Relaxed structures from a DFT study of these cases:
- an O vacancy near the interface of amorphous HfO2 on amorphous InGaZn4O7
- an O vacancy with added 2 H near the interface of amorphous HfO2 on amorphous InGaZn4O7

They can include metastable forms and reference structures, such as a clean host or a free molecule. Learned potentials proposed many of the starting structures, and made any amorphous part.

A periodic cell (Ga11H2Hf40In11O156Zn44, charge +1, net moment 1 μB), relaxed in r2SCAN:
264
Lattice="11 0 0 0 11 0 0 0 26.5684" pbc="T T T"
O 4.395 8.636 0.155
O 10.953 7.132 0.558
O 2.962 6.494 0.672
In 1.485 2.527 0.854
O 6.787 8.988 0.912
O 9.731 9.516 0.865
Zn 7.353 7.131 1.121
Zn 0.179 10.794 1.057
O 6.193 5.569 1.312
Zn 5.922 1.817 1.424
O 5.188 0.004 1.516
O 1.306 4.489 1.493
Zn 2.871 8.382 1.463
O 1.875 9.979 1.526
In 8.004 10.534 1.571
O 10.88 1.585 2.021
Zn 4.444 6.029 1.966
Zn 3.35 0.082 2.151
Zn 10.188 7.952 2.179
O 7.821 1.466 2.295
O 2.648 1.878 2.481
Zn 5.555 9.175 2.507
O 5.424 3.264 2.579
O 8.925 4.146 2.673
Zn 6.951 4.388 2.686
Ga 9.322 2.381 2.757
O 8.446 7.282 2.79
O 4.272 7.818 2.877
Zn 1.506 5.193 3.235
O 3.486 5.439 3.622
O 7.078 9.981 3.574
Zn 1.01 1.862 3.716
In 3.762 3.229 3.738
O 0.14 6.517 3.658
O 10.3 9.184 3.9
O 4.044 10.588 3.994
In 9.072 5.731 4.115
Zn 5.837 0.259 4.388
Zn 8.233 8.706 4.44
O 9.986 1.894 4.496
O 1.749 3.536 4.456
O 7.114 4.92 4.61
Ga 3.677 7.078 4.589
O 2.227 8.361 4.598
Zn 10.177 10.958 4.672
Ga 0.436 7.965 4.765
O 5.059 2.072 5.026
O 1.311 0.319 5.088
Ga 2.781 10.053 5.144
Zn 6.386 3.393 5.449
O 8.296 7.228 5.684
O 5.074 7.428 5.74
Zn 1.063 4.678 5.925
O 10.071 4.978 5.868
Zn 9.58 3.084 6.072
Zn 6.548 6.177 6.08
O 8.933 10.431 6.065
O 2.396 6.079 6.26
O 6.086 10.878 6.411
Ga 1.209 1.347 6.648
O 0.108 7.939 6.574
O 7.791 2.485 6.696
Zn 4.71 1.304 6.756
Zn 5.407 9.03 6.776
Ga 7.759 0.58 6.923
O 0.442 2.968 6.932
O 5.402 4.548 6.855
O 3.367 9.575 6.857
In 9.489 6.572 7.321
Zn 10.183 9.565 7.307
O 2.884 1.19 7.426
Zn 3.737 5.273 7.447
Zn 2.048 7.608 7.499
O 0.252 0.186 7.739
O 7.644 5.598 8.028
O 5.293 2.069 8.443
In 6.629 3.704 8.4
O 6.388 8.425 8.432
Ga 2.675 10.484 8.429
O 8.115 0.379 8.692
Zn 0.632 3.866 8.721
O 10.712 5.582 8.749
O 2.599 4.129 8.818
O 3.558 6.842 8.825
O 9.496 8.401 8.792
O 1.657 8.978 8.833
Zn 3.291 2.358 9.169
Ga 0.206 0.878 9.458
Zn 4.594 8.372 9.467
In 7.821 9.5 9.635
O 4.178 10.257 9.581
In 6.706 6.511 9.658
Zn 5.526 0.736 9.767
O 10.64 2.555 9.792
O 2.012 0.738 9.855
O 5.371 4.852 10.064
In 0.153 8.926 10.213
Zn 8.261 1.427 10.394
O 7.394 3.168 10.392
In 3.335 5.448 10.411
Ga 10.209 5.931 10.447
O 10.18 10.73 10.444
O 6.834 0.069 10.931
O 4.152 1.968 10.939
O 8.39 6.154 10.928
O 5.784 7.845 10.942
O 0.329 7.162 11.228
Zn 5.577 3.299 11.335
In 3.323 10.874 11.512
Zn 10.783 2.654 11.738
Zn 8.368 4.268 11.685
O 10.376 4.556 11.697
O 8.385 9.042 11.667
O 2.362 4.378 11.91
O 1.572 9.726 11.918
O 3.519 6.728 12.202
O 9.095 1.598 12.272
Zn 1.963 7.901 12.274
Zn 9.459 10.627 12.254
Zn 2.699 2.531 12.365
Zn 6.658 9.945 12.474
Zn 8.195 7.346 12.586
O 4.688 9.624 12.612
Ga 4.979 7.752 12.68
O 0.913 1.808 13.007
Zn 0.111 5.606 13.158
O 5.376 3.527 13.255
O 3.567 0.919 13.391
H 5.779 0.905 13.381
O 6.441 6.854 13.441
O 8.223 4.095 13.611
Zn 2.888 5.192 13.609
H 6.441 1.146 13.708
Zn 1.091 10.829 13.705
O 9.488 6.693 13.916
O 1.336 7.007 13.858
O 10.178 9.948 13.9
Ga 8.497 2.261 13.98
Zn 6.429 4.936 14.019
O 7.109 9.447 14.287
O 2.762 3.225 14.386
Zn 10.739 8.127 14.428
Zn 4.099 10.226 14.546
Hf 4.513 2.341 14.703
O 10.883 4.385 14.701
O 4.484 8.098 14.721
O 2.203 9.593 14.821
Hf 0.856 2.615 15.023
O 9.754 1.901 15.34
Hf 9.206 5.257 15.448
Hf 8.697 10.175 15.383
O 3.017 5.705 15.478
Hf 2.562 7.676 15.526
Hf 6.438 7.778 15.542
O 1.15 0.75 15.559
O 7.186 5.848 15.646
O 4.787 0.669 15.915
O 4.965 3.749 16.09
O 8.46 8.283 16.135
O 0.633 7.92 16.225
O 7.59 0.565 16.349
O 8.138 3.766 16.303
O 10.239 9.98 16.618
O 1.715 3.264 16.792
Hf 1.317 10.273 16.908
O 5.337 6.616 17.042
O 5.889 9.141 16.976
Hf 3.272 4.6 17.17
O 9.778 6.025 17.213
O 2.897 8.82 17.225
Hf 8.739 2.073 17.305
Hf 6.545 4.73 17.441
Hf 5.864 0.109 17.591
Hf 10.105 8.024 17.551
O 1.952 0.702 18.105
O 10.201 3.507 18.156
Hf 4.462 7.958 18.23
O 10.21 1.017 18.285
O 2.921 6.266 18.293
O 7.237 2.938 18.391
Hf 0.894 2.305 18.54
O 4.829 4.31 18.524
O 0.289 9.437 18.694
O 7.574 0.408 18.842
O 7.62 5.833 18.778
O 8.7 8.707 18.908
O 4.767 9.938 18.921
O 5.093 1.521 19.177
O 2.296 3.837 19.18
Hf 9.499 5.109 19.241
O 0.279 6.916 19.338
Hf 9.382 10.616 19.57
O 5.62 7.466 19.849
Hf 4.17 3.253 20.109
Hf 1.822 5.704 20.092
Hf 7.191 2.023 20.323
Hf 7.643 7.731 20.321
Hf 1.067 8.793 20.412
O 0.632 2.026 20.547
O 8.606 3.685 20.461
Hf 4.349 10.998 20.523
O 2.766 7.591 20.598
O 2.394 10.332 20.552
O 10.931 4.705 20.747
O 8.978 1.157 20.811
O 8.973 6.447 20.944
O 5.876 3.431 21.12
O 10.877 10.376 21.076
O 3.328 1.683 21.18
O 3.539 5.003 21.189
O 8.348 9.549 21.271
O 6.174 0.516 21.375
Hf 10.007 2.755 21.594
Hf 4.675 7.419 21.692
Hf 1.582 0.726 21.855
O 4.69 9.483 21.884
O 10.943 8.014 22.082
O 6.696 8.028 22.178
O 1.397 5.976 22.317
Hf 10.205 5.92 22.488
O 5.735 5.909 22.63
O 7.829 2.533 22.678
Hf 6.56 10.081 22.734
Hf 9.869 9.888 22.861
O 10.832 1.174 22.957
O 1.728 3.286 22.975
Hf 6.545 4.096 22.979
O 1.662 9.735 23.003
O 10.289 3.963 23.219
Hf 2.949 4.71 23.155
O 8.264 5.513 23.436
O 3.553 7.304 23.373
Hf 1.52 7.731 23.492
O 4.622 3.512 23.637
O 8.269 10.908 23.558
O 2.363 1.019 23.786
O 8.823 8.292 23.794
Hf 7.099 7.101 24.107
O 5.719 0.605 24.209
Hf 0.54 2.488 24.502
O 10.94 6.731 24.486
O 6.025 8.902 24.512
Hf 7.755 1.534 24.659
O 10.793 9.676 24.727
Hf 4.064 1.911 24.855
Zn 9.141 4.165 24.922
O 2.446 5.707 24.872
O 7.19 3.608 24.975
Hf 1.85 10.452 25.004
O 9.543 2.111 25.115
O 5.589 6.128 25.252
O 2.147 8.436 25.305
Hf 3.909 7.187 25.486
O 2.404 2.932 25.596
Hf 9.844 8.115 25.653
O 3.666 0.05 25.771
O 10.986 4.12 25.758
O 8.185 7.013 25.915
O 0.823 0.893 26.053
Hf 5.558 10.201 26.072
O 7.283 0.403 26.308
Zn 5.914 4.422 26.27
O 5.128 2.617 26.371
Hf 1.096 5.655 26.429

A periodic cell (Ga11H2Hf40In11O156Zn44, charge +2), relaxed in r2SCAN:
264
Lattice="11 0 0 0 11 0 0 0 26.5684" pbc="T T T"
O 4.422 8.636 0.052
O 2.984 6.47 0.597
O 10.967 7.144 0.568
In 1.471 2.575 0.841
O 6.786 8.989 0.885
O 9.71 9.514 0.904
Zn 0.11 10.84 1.025
Zn 7.327 7.126 1.102
O 1.886 10.021 1.211
O 6.167 5.568 1.318
Zn 2.858 8.393 1.312
Zn 5.883 1.826 1.448
O 1.314 4.53 1.47
O 5.188 10.998 1.509
In 7.973 10.537 1.587
Zn 4.386 5.969 1.925
O 10.831 1.605 2.009
Zn 3.317 0.079 2.058
Zn 10.14 7.92 2.191
O 7.755 1.46 2.321
Zn 5.534 9.168 2.447
O 2.598 1.856 2.459
O 5.34 3.276 2.592
O 8.862 4.131 2.664
Zn 6.89 4.369 2.693
Ga 9.265 2.37 2.766
O 8.391 7.254 2.79
O 4.226 7.825 2.755
Zn 1.431 5.178 3.242
O 3.411 5.451 3.612
O 7.019 9.951 3.579
Zn 0.949 1.822 3.695
In 3.681 3.214 3.745
O 0.055 6.474 3.674
O 10.238 9.142 3.924
O 3.932 10.547 3.931
In 8.998 5.691 4.12
Zn 5.723 0.213 4.357
O 1.669 3.506 4.441
Ga 3.669 7.135 4.439
Zn 8.156 8.643 4.425
O 9.901 1.849 4.503
O 2.16 8.309 4.536
O 7.045 4.846 4.63
Zn 10.076 10.914 4.689
Ga 0.375 7.912 4.784
O 4.963 2.029 5.03
O 1.218 0.274 5.054
Ga 2.687 10.013 5.107
Zn 6.299 3.331 5.456
O 8.207 7.169 5.68
O 5.003 7.367 5.662
Zn 0.934 4.6 5.936
O 9.953 4.898 5.867
Zn 9.464 3.011 6.089
Zn 6.465 6.112 6.072
O 8.854 10.384 6.108
O 2.182 5.962 6.438
O 5.946 10.82 6.374
Ga 1.117 1.299 6.616
O 0.014 7.889 6.579
Zn 5.307 8.962 6.71
Zn 4.605 1.268 6.764
O 7.684 2.371 6.754
O 3.26 9.503 6.81
Ga 7.623 0.456 6.93
O 0.341 2.905 6.945
O 5.308 4.469 6.892
In 9.409 6.505 7.312
Zn 10.107 9.499 7.338
O 2.786 1.117 7.383
Zn 3.638 5.212 7.436
O 0.141 0.157 7.713
Zn 1.808 7.46 7.663
O 7.609 5.428 7.987
O 6.311 8.271 8.3
In 6.545 3.565 8.409
Ga 2.566 10.375 8.357
O 5.153 1.964 8.543
Zn 0.578 3.826 8.715
O 10.684 5.554 8.725
O 7.645 0.195 8.753
O 9.366 8.337 8.766
O 2.54 4.032 8.926
O 3.468 6.791 8.862
O 1.461 8.958 8.898
Zn 3.243 2.252 9.207
Ga 0.161 0.858 9.422
Zn 4.585 8.28 9.357
Zn 5.738 0.426 9.53
O 4.16 10.183 9.458
In 6.686 6.36 9.58
O 1.974 0.68 9.782
O 10.617 2.527 9.821
In 7.661 9.258 9.774
O 5.315 4.773 10.059
In 10.881 8.893 10.331
O 7.325 3.013 10.437
In 3.257 5.386 10.422
O 10.031 10.863 10.436
Zn 8.229 1.265 10.489
Ga 10.228 5.857 10.453
O 6.011 7.909 10.797
O 8.382 6.061 10.876
O 0.467 7.049 11.144
O 6.819 10.92 11.109
O 3.943 1.934 11.15
Zn 5.511 3.223 11.349
In 3.265 10.845 11.32
O 8.879 8.831 11.5
Zn 8.371 4.197 11.631
O 10.387 4.48 11.697
Zn 10.677 2.538 11.777
O 1.529 9.743 11.902
O 2.253 4.502 12.105
O 3.671 6.701 12.105
Zn 2.091 7.91 12.152
Zn 9.273 10.571 12.304
Zn 2.621 2.607 12.4
O 4.441 9.485 12.399
O 9.006 1.554 12.459
Zn 8.267 7.328 12.531
Ga 5.13 7.772 12.465
Zn 6.185 10.598 12.88
O 0.94 1.729 13.017
Zn 0.572 5.5 12.956
O 5.161 3.878 13.184
O 6.5 6.964 13.401
O 8.214 4.159 13.565
Zn 3.488 5.084 13.557
Zn 1.004 10.734 13.627
O 4.731 0.687 13.65
O 1.419 7.132 13.78
O 9.516 6.738 13.892
O 10.178 9.961 13.92
Zn 6.454 5.025 14.033
Ga 8.434 2.377 14.106
O 7.156 9.58 14.225
H 6.937 1.857 14.294
O 2.904 2.821 14.394
Zn 10.789 8.1 14.369
Zn 4.007 10.041 14.38
O 0.005 4.462 14.569
O 4.481 8.126 14.713
Hf 4.794 2.357 14.813
O 2.16 9.639 14.857
Hf 0.853 2.732 14.979
O 9.851 1.944 15.291
Hf 9.253 5.287 15.295
O 3.062 5.637 15.369
Hf 8.746 10.151 15.441
Hf 2.57 7.594 15.469
Hf 6.464 7.844 15.496
O 1.312 0.803 15.639
O 7.268 5.926 15.605
H 2.258 0.991 15.789
O 5.154 4.002 16
O 8.175 3.733 16.2
O 0.671 7.845 16.214
O 8.436 8.317 16.163
O 7.704 0.585 16.39
O 4.8 1.148 16.38
O 10.342 9.93 16.623
O 1.748 3.291 16.727
O 5.878 9.261 16.904
O 5.436 6.712 17.013
Hf 1.363 10.139 17.009
O 9.758 5.979 17.089
Hf 3.345 4.629 17.154
O 2.943 8.804 17.184
Hf 8.796 2.13 17.367
Hf 6.638 4.803 17.397
Hf 10.148 7.932 17.558
Hf 5.956 0.214 17.674
O 2.021 0.654 18.095
O 10.271 3.494 18.159
O 2.93 6.278 18.203
Hf 4.567 8.079 18.168
O 10.296 0.987 18.267
O 7.365 3.091 18.433
Hf 0.97 2.282 18.509
O 4.909 4.343 18.47
O 0.45 9.284 18.719
O 7.715 5.971 18.776
O 7.674 0.563 18.878
O 8.783 8.765 18.9
O 4.845 10.014 18.954
O 2.373 3.844 19.107
Hf 9.578 5.137 19.218
O 0.167 6.699 19.155
O 5.228 1.597 19.271
Hf 9.417 10.669 19.622
O 5.642 7.504 19.815
Hf 1.827 5.708 20.033
Hf 4.247 3.303 20.089
Hf 7.7 7.715 20.26
Hf 7.271 2.127 20.417
O 0.741 2.037 20.503
O 8.698 3.753 20.531
Hf 1.194 8.921 20.517
Hf 4.461 0.074 20.584
O 2.763 7.585 20.58
O 2.493 10.417 20.639
O 0.019 4.693 20.734
O 9.07 1.238 20.842
O 9.038 6.471 20.946
O 5.925 3.557 21.115
O 10.934 10.45 21.074
O 3.429 1.756 21.218
O 3.511 4.984 21.177
O 8.408 9.595 21.273
O 6.281 0.552 21.409
Hf 10.159 2.817 21.568
Hf 4.726 7.451 21.674
Hf 1.667 0.829 21.925
O 4.788 9.51 21.874
O 0.003 8.031 22.06
O 6.774 8.014 22.125
O 1.409 5.967 22.314
Hf 10.216 5.949 22.506
O 5.729 5.954 22.626
O 7.745 2.546 22.682
Hf 6.696 10.054 22.691
O 1.674 3.165 22.872
Hf 9.974 9.933 22.894
O 10.866 1.192 22.961
Hf 6.532 4.144 23.018
O 1.61 9.752 23.032
Hf 2.878 4.625 23.108
O 10.303 3.997 23.225
O 8.274 5.529 23.439
O 3.595 7.425 23.356
Hf 1.558 7.72 23.496
O 4.601 3.532 23.63
O 8.342 10.935 23.563
O 2.412 0.989 23.849
O 8.888 8.312 23.779
Hf 7.149 7.133 24.098
O 5.742 0.645 24.232
Hf 0.512 2.487 24.53
O 10.955 6.747 24.491
O 6.126 8.944 24.468
Hf 7.748 1.547 24.643
O 2.446 5.728 24.779
O 10.794 9.742 24.805
Hf 4.088 1.925 24.872
Zn 9.14 4.186 24.931
O 7.202 3.623 24.997
O 9.542 2.136 25.113
Hf 1.876 10.445 25.111
O 5.644 6.132 25.228
O 2.129 8.405 25.324
Hf 3.949 7.161 25.423
O 2.396 2.991 25.551
Hf 9.865 8.143 25.672
O 3.706 0.084 25.809
O 10.983 4.145 25.758
O 8.205 7.042 25.914
Hf 5.596 10.22 26.031
O 0.82 0.953 26.058
O 7.311 0.411 26.306
Zn 5.933 4.431 26.281
O 5.119 2.648 26.399
Hf 1.109 5.686 26.386

A periodic cell (Ga11H2Hf40In11O156Zn44, charge +2), relaxed in r2SCAN:
264
Lattice="11 0 0 0 11 0 0 0 26.5684" pbc="T T T"
O 4.421 8.623 0.077
O 2.981 6.468 0.618
O 10.963 7.127 0.559
In 1.479 2.546 0.857
O 6.788 8.983 0.896
O 9.721 9.502 0.893
Zn 0.132 10.819 1.041
Zn 7.335 7.118 1.109
O 6.176 5.554 1.308
O 1.895 10.004 1.276
Zn 2.87 8.384 1.352
Zn 5.883 1.816 1.454
O 1.315 4.508 1.478
O 5.18 10.991 1.51
In 7.988 10.529 1.582
Zn 4.404 5.971 1.938
O 10.846 1.59 2.018
Zn 3.322 0.065 2.112
Zn 10.156 7.916 2.192
O 7.774 1.458 2.298
O 2.61 1.85 2.484
Zn 5.548 9.168 2.471
O 5.349 3.268 2.593
O 8.873 4.126 2.675
Zn 6.899 4.364 2.699
Ga 9.28 2.365 2.769
O 8.406 7.254 2.789
O 4.246 7.819 2.782
Zn 1.448 5.18 3.243
O 3.43 5.45 3.622
O 7.04 9.961 3.58
Zn 0.961 1.828 3.719
O 0.079 6.488 3.671
In 3.698 3.214 3.763
O 10.261 9.152 3.922
O 3.959 10.537 3.969
In 9.011 5.695 4.126
Zn 5.746 0.213 4.382
O 1.685 3.52 4.446
Zn 8.18 8.659 4.435
O 9.925 1.852 4.506
Ga 3.687 7.127 4.472
O 7.053 4.855 4.634
O 2.189 8.317 4.582
Zn 10.107 10.918 4.706
Ga 0.395 7.925 4.788
O 1.257 0.281 5.086
O 4.977 2.032 5.051
Ga 2.722 10.015 5.162
Zn 6.319 3.335 5.467
O 8.229 7.178 5.678
O 5.027 7.373 5.686
Zn 0.962 4.628 5.939
O 9.976 4.91 5.869
Zn 9.501 3.018 6.098
Zn 6.486 6.115 6.094
O 8.874 10.388 6.111
O 2.219 5.987 6.444
O 5.968 10.821 6.383
Ga 1.158 1.304 6.648
O 0.037 7.906 6.585
Zn 5.329 8.963 6.746
Zn 4.636 1.273 6.797
O 7.713 2.382 6.752
Ga 7.644 0.464 6.937
O 0.388 2.922 6.937
O 5.315 4.468 6.902
O 3.297 9.515 6.875
In 9.423 6.527 7.317
O 2.816 1.123 7.443
Zn 10.134 9.517 7.355
Zn 3.652 5.219 7.467
Zn 1.862 7.52 7.647
O 0.146 0.184 7.728
O 7.599 5.475 7.992
O 6.32 8.293 8.345
In 6.566 3.59 8.41
Ga 2.627 10.401 8.449
O 5.196 1.967 8.563
Zn 0.623 3.846 8.704
O 10.686 5.549 8.715
O 7.662 0.202 8.753
O 9.387 8.354 8.775
O 3.503 6.833 8.876
O 1.48 8.995 8.906
O 2.578 4.06 8.955
Zn 3.296 2.277 9.252
Ga 0.212 0.867 9.437
Zn 4.602 8.323 9.432
Zn 5.773 0.469 9.632
In 6.677 6.41 9.603
O 4.185 10.218 9.593
O 10.608 2.538 9.767
In 7.686 9.279 9.803
O 2.006 0.708 9.865
O 5.339 4.815 10.101
In 10.911 8.914 10.345
Zn 8.319 1.304 10.412
O 7.344 3.014 10.399
Ga 10.23 5.875 10.433
O 10.053 10.894 10.444
In 3.29 5.461 10.45
O 8.386 6.078 10.868
O 6.021 7.968 10.859
O 0.458 7.056 11.136
O 6.964 10.96 11.146
O 4.017 1.984 11.166
Zn 5.551 3.248 11.365
O 8.926 8.829 11.508
In 3.277 10.879 11.494
Zn 8.351 4.202 11.587
Zn 10.755 2.559 11.7
O 10.355 4.479 11.67
O 1.547 9.691 11.913
O 2.233 4.589 12.074
O 3.719 6.829 12.152
Zn 2.028 7.845 12.208
Zn 2.599 2.688 12.323
Zn 9.255 10.607 12.282
O 9.079 1.611 12.484
Zn 8.315 7.326 12.527
Ga 5.169 7.932 12.577
O 4.712 9.741 12.607
O 0.965 1.766 12.946
Zn 0.405 5.452 13.016
Zn 6.357 10.828 12.986
O 5.122 3.891 13.214
O 6.566 7.006 13.421
O 8.057 4.096 13.501
O 3.515 0.766 13.604
H 6.169 1.389 13.602
Zn 3.407 5.134 13.573
Zn 0.968 10.668 13.621
O 1.385 6.98 13.819
Zn 6.428 5.086 13.948
O 9.595 6.61 13.858
O 10.16 9.899 13.87
Ga 8.977 2.621 14.067
H 2.723 0.82 14.175
O 7.185 9.601 14.278
O 2.851 3.089 14.375
Zn 10.777 8.065 14.388
O 10.605 4.017 14.482
Hf 4.696 2.357 14.719
O 4.56 8.129 14.731
Zn 4.16 10.099 14.682
O 2.202 9.523 14.788
Hf 0.974 2.571 15.024
O 1.306 0.703 15.418
O 9.756 1.601 15.369
Hf 9.217 5.313 15.393
O 3.137 5.656 15.422
Hf 8.791 10.255 15.406
Hf 2.587 7.611 15.47
Hf 6.53 7.843 15.527
O 7.248 5.862 15.613
O 4.793 0.706 15.954
O 5.063 3.735 16.081
O 8.528 8.312 16.095
O 8.218 3.674 16.15
O 0.685 7.817 16.202
O 7.58 0.587 16.36
O 10.364 9.946 16.594
O 1.705 3.316 16.751
Hf 1.408 10.239 16.867
O 5.433 6.645 17.015
O 5.935 9.177 16.965
O 9.813 5.996 17.14
Hf 3.317 4.618 17.173
O 2.966 8.825 17.158
Hf 8.749 2.055 17.338
Hf 6.605 4.753 17.422
Hf 10.188 7.998 17.546
Hf 5.897 0.148 17.606
O 1.973 0.731 18.021
O 10.225 3.496 18.142
O 2.95 6.287 18.232
Hf 4.527 7.986 18.185
O 10.245 0.995 18.278
O 7.294 3.018 18.383
Hf 0.909 2.307 18.539
O 4.882 4.35 18.497
O 7.691 5.871 18.737
O 0.429 9.368 18.665
O 7.625 0.49 18.838
O 8.77 8.733 18.886
O 4.795 9.959 18.916
O 2.339 3.85 19.128
O 5.131 1.552 19.159
Hf 9.568 5.134 19.222
O 0.229 6.806 19.239
Hf 9.404 10.636 19.6
O 5.655 7.481 19.821
Hf 4.21 3.271 20.09
Hf 1.825 5.705 20.077
Hf 7.688 7.744 20.292
Hf 7.243 2.077 20.356
Hf 1.139 8.856 20.434
Hf 4.402 0.028 20.527
O 0.683 2.028 20.527
O 8.663 3.716 20.467
O 2.773 7.586 20.579
O 2.439 10.377 20.584
O 10.985 4.693 20.736
O 9.024 1.192 20.819
O 9.004 6.457 20.935
O 5.902 3.479 21.103
O 10.909 10.402 21.065
O 3.385 1.716 21.184
O 3.53 4.98 21.174
O 8.376 9.572 21.252
O 6.223 0.542 21.36
Hf 10.073 2.787 21.586
Hf 4.715 7.432 21.672
Hf 1.629 0.774 21.898
O 4.741 9.499 21.859
O 6.74 8.032 22.147
O 10.986 8.016 22.054
O 1.415 5.964 22.301
Hf 10.209 5.944 22.502
O 5.75 5.927 22.601
O 7.813 2.548 22.654
Hf 6.622 10.084 22.705
O 1.708 3.206 22.914
Hf 9.941 9.901 22.883
O 10.852 1.181 22.951
Hf 6.547 4.117 22.988
O 1.624 9.749 23.026
Hf 2.915 4.651 23.123
O 10.305 3.988 23.216
O 8.276 5.52 23.432
O 3.588 7.362 23.352
Hf 1.554 7.724 23.48
O 8.316 10.918 23.539
O 4.62 3.517 23.624
O 2.384 0.997 23.828
O 8.879 8.287 23.77
Hf 7.135 7.121 24.093
O 5.748 0.621 24.194
Hf 0.538 2.476 24.519
O 10.959 6.739 24.476
O 6.094 8.928 24.477
Hf 7.76 1.529 24.647
O 2.45 5.708 24.808
O 10.789 9.716 24.779
Hf 4.083 1.916 24.863
Zn 9.151 4.165 24.919
O 7.205 3.606 24.968
O 9.551 2.117 25.102
Hf 1.871 10.44 25.082
O 5.629 6.119 25.219
O 2.142 8.406 25.304
Hf 3.938 7.156 25.44
O 2.413 2.957 25.579
Hf 9.863 8.124 25.665
O 3.706 0.062 25.773
O 10.995 4.125 25.75
O 8.195 7.036 25.909
Hf 5.589 10.201 26.046
O 0.823 0.928 26.058
O 7.315 0.388 26.291
Zn 5.939 4.417 26.266
O 5.145 2.617 26.378
Hf 1.11 5.664 26.401
